Relaxed structures: I4/mmm Y2BiO2(001) on P42/mnm SnO2(100)

6 cells of Y2BiO2(001) on 6 of SnO2(100), with [010] along [01-2]; the film is strained by +4.4% and −1.9% in the plane and −0.6% along its normal. The learned potential PET-MAD placed the film on the substrate, for up to three pairs of terminations. DFT then relaxed up to 6 Å on each side of the interface, with the rest of the substrate held and the rest of the film rigid, and the same atoms of each slab alone.

The interface (12 Bi, 120 O, 48 Sn and 24 Y atoms), relaxed in r2SCAN+rVV10:
204
Lattice="6.4097 4.7519 0 -6.4097 9.5039 0 0 0 46.08" pbc="T T F"
O -0.001 1.725 7.071
O -3.206 6.477 7.071
O -0.001 6.477 7.071
O 3.204 6.477 7.071
O -3.206 11.229 7.071
O -0.001 11.229 7.071
Sn 1.601 2.321 8.105
Sn -1.603 7.073 8.105
Sn 1.601 7.073 8.105
Sn 4.806 7.073 8.105
Sn -1.603 11.825 8.105
Sn 1.601 11.825 8.105
O 0 3.425 8.964
O 3.205 3.425 8.964
O -3.205 8.177 8.964
O 0 8.177 8.964
O 3.205 8.177 8.964
O 0 12.929 8.964
O -1.604 5.725 9.622
O 1.601 5.725 9.622
O 4.806 5.725 9.622
O -4.809 10.477 9.622
O -1.604 10.477 9.622
O 1.601 10.477 9.622
Sn -0.001 0.005 10.507
Sn -3.206 4.757 10.507
Sn -0.001 4.757 10.507
Sn 3.203 4.757 10.507
Sn -3.206 9.509 10.507
Sn -0.001 9.509 10.507
O -1.604 3.822 11.415
O 1.601 3.822 11.415
O 4.806 3.822 11.415
O -4.809 8.574 11.415
O -1.604 8.574 11.415
O 1.601 8.574 11.415
O 0 1.451 11.966
O -3.205 6.203 11.966
O 0 6.203 11.966
O 3.205 6.203 11.966
O -3.205 10.955 11.966
O 0 10.955 11.966
Sn -1.602 2.376 12.879
Sn 1.602 2.376 12.879
Sn -4.807 7.128 12.879
Sn -1.602 7.128 12.879
Sn 1.602 7.128 12.879
Sn -1.602 11.88 12.879
O 0 3.3 13.802
O 3.205 3.3 13.802
O -3.205 8.052 13.802
O 0 8.052 13.802
O 3.205 8.052 13.802
O 0 12.803 13.802
O -1.602 5.676 14.331
O 1.602 5.676 14.331
O 4.807 5.676 14.331
O -4.807 10.427 14.331
O -1.602 10.427 14.331
O 1.602 10.427 14.331
Sn 0 0 15.255
Sn -3.205 4.752 15.255
Sn 0 4.752 15.255
Sn 3.205 4.752 15.255
Sn -3.205 9.504 15.255
Sn 0 9.504 15.255
O -1.602 3.828 16.178
O 1.602 3.828 16.178
O 4.807 3.828 16.178
O -4.807 8.58 16.178
O -1.602 8.58 16.178
O 1.602 8.58 16.178
O 0 1.452 16.707
O -3.205 6.204 16.707
O 0 6.204 16.707
O 3.205 6.204 16.707
O -3.205 10.956 16.707
O 0 10.956 16.707
Sn -1.602 2.376 17.631
Sn 1.602 2.376 17.631
Sn -4.807 7.128 17.631
Sn -1.602 7.128 17.631
Sn 1.602 7.128 17.631
Sn -1.602 11.88 17.631
O 0 3.3 18.554
O 3.205 3.3 18.554
O -3.205 8.052 18.554
O 0 8.052 18.554
O 3.205 8.052 18.554
O 0 12.803 18.554
O -1.602 5.676 19.083
O 1.602 5.676 19.083
O 4.807 5.676 19.083
O -4.807 10.427 19.083
O -1.602 10.427 19.083
O 1.602 10.427 19.083
Sn 0 0 20.007
Sn -3.205 4.752 20.007
Sn 0 4.752 20.007
Sn 3.205 4.752 20.007
Sn -3.205 9.504 20.007
Sn 0 9.504 20.007
O 4.81 3.854 20.946
O -4.807 8.599 20.941
O -1.604 3.851 20.986
O 1.598 3.853 20.979
O -1.609 8.589 20.987
O 1.606 8.59 20.98
O 0.023 1.447 21.508
O -3.215 6.194 21.486
O -0.015 6.176 21.488
O 3.231 6.196 21.477
O -3.208 10.947 21.525
O -0.034 10.927 21.525
Sn 1.606 7.067 22.348
Sn -4.82 7.152 22.336
Sn -1.579 2.367 22.382
Sn 1.61 2.41 22.433
Sn -1.613 7.085 22.395
Sn -1.627 11.939 22.386
O 0.014 12.815 23.329
O 3.203 3.363 23.373
O 3.187 7.934 23.421
O -3.207 8.009 23.417
O 0.023 7.982 23.365
O -0.03 3.239 23.462
O 1.574 5.636 23.848
O -1.662 5.637 23.916
O 4.815 5.648 23.872
O -4.769 10.416 23.884
O 1.605 10.507 23.853
O -1.615 10.657 24.047
Sn -0.014 9.525 24.633
Sn 3.096 9.432 24.732
Sn 0.019 0.016 24.756
Sn 3.185 4.878 24.821
Sn -3.133 9.494 24.773
Sn -0.042 4.781 24.885
O -1.471 8.709 25.793
O 1.351 9.293 26.123
O 2.876 3.518 26.269
O 3.23 6.227 26.314
O -2.307 4.554 26.414
O -3.994 9.768 26.516
Y 1.813 5.025 27.789
Y 4.56 7.422 27.751
Y -0.503 8.279 27.796
Y -2.883 11.439 27.794
Y -3.749 5.651 27.896
Y -5.745 9.107 27.868
O -0.027 3.866 28.649
O -2.115 6.999 28.725
O -1.081 12.593 28.658
O -0.569 1.13 28.778
O 0.578 6.636 28.772
O -4.792 7.409 28.83
O -1.642 9.829 28.828
O 1.023 9.401 28.968
O 2.647 3.467 29.087
O -2.732 4.19 29.101
O 3.199 6.222 29.055
O -4.321 10.252 29.091
Y -1 5.434 29.86
Y -3.167 8.581 29.948
Y -0.07 11.047 29.918
Y 0.932 2.358 29.997
Y 4.336 4.633 29.992
Y 2.058 7.768 30.102
Bi -1.63 2.673 32.218
Bi 1.574 5.049 32.218
Bi -3.767 5.841 32.218
Bi -0.562 8.217 32.218
Bi -5.904 9.009 32.218
Bi -2.699 11.385 32.218
Y 1.039 2.275 34.406
Y 4.244 4.651 34.406
Y -1.097 5.443 34.406
Y 2.107 7.819 34.406
Y -3.234 8.611 34.406
Y -0.029 10.986 34.406
O -0.56 1.087 35.446
O 2.645 3.463 35.446
O -2.696 4.255 35.446
O 0.508 6.631 35.446
O -4.833 7.423 35.446
O -1.628 9.799 35.446
O -0.026 3.859 35.522
O 3.178 6.235 35.522
O -2.163 7.027 35.522
O 1.042 9.403 35.522
O -4.3 10.195 35.522
O -1.095 12.571 35.522
Y -1.629 2.671 36.574
Y 1.576 5.047 36.574
Y -3.765 5.839 36.574
Y -0.561 8.214 36.574
Y -5.902 9.006 36.574
Y -2.697 11.382 36.574
Bi 1.043 2.288 39.037
Bi 4.247 4.664 39.037
Bi -1.094 5.456 39.037
Bi 2.111 7.832 39.037
Bi -3.23 8.624 39.037
Bi -0.026 11 39.037

The strained slab of I4/mmm Y2BiO2(001) alone (12 Bi, 24 O and 24 Y atoms), relaxed in r2SCAN+rVV10:
60
Lattice="6.4097 4.7519 0 -6.4097 9.5039 0 0 0 25.6" pbc="T T F"
Y -1.645 2.705 7.315
Y 1.56 5.081 7.315
Y -3.781 5.873 7.315
Y -0.577 8.249 7.314
Y -5.918 9.041 7.315
Y -2.714 11.417 7.314
O -0.042 3.893 8.191
O 3.163 6.269 8.191
O -2.179 7.061 8.191
O 1.026 9.436 8.191
O -4.315 10.229 8.192
O -1.111 12.605 8.191
O -0.577 1.121 8.287
O 2.628 3.497 8.287
O -2.713 4.289 8.287
O 0.492 6.665 8.287
O -4.85 7.457 8.287
O -1.645 9.833 8.287
Y 1.026 2.308 9.463
Y 4.231 4.684 9.463
Y -1.111 5.477 9.463
Y 2.094 7.853 9.463
Y -3.247 8.644 9.463
Y -0.043 11.02 9.462
Bi -1.647 2.705 11.489
Bi 1.558 5.081 11.489
Bi -3.783 5.873 11.489
Bi -0.578 8.249 11.489
Bi -5.92 9.041 11.489
Bi -2.715 11.417 11.489
Y 1.023 2.306 13.677
Y 4.228 4.682 13.677
Y -1.113 5.474 13.677
Y 2.091 7.85 13.677
Y -3.25 8.642 13.677
Y -0.045 11.018 13.677
O -0.576 1.119 14.717
O 2.629 3.494 14.717
O -2.712 4.287 14.717
O 0.492 6.663 14.717
O -4.849 7.454 14.717
O -1.644 9.83 14.717
O -0.042 3.89 14.793
O 3.162 6.267 14.793
O -2.179 7.059 14.793
O 1.026 9.435 14.793
O -4.316 10.227 14.793
O -1.111 12.603 14.793
Y -1.645 2.702 15.845
Y 1.56 5.078 15.845
Y -3.781 5.87 15.845
Y -0.577 8.246 15.845
Y -5.918 9.038 15.845
Y -2.713 11.414 15.845
Bi 1.027 2.319 18.308
Bi 4.231 4.695 18.308
Bi -1.11 5.487 18.308
Bi 2.095 7.863 18.308
Bi -3.246 8.655 18.308
Bi -0.042 11.031 18.308
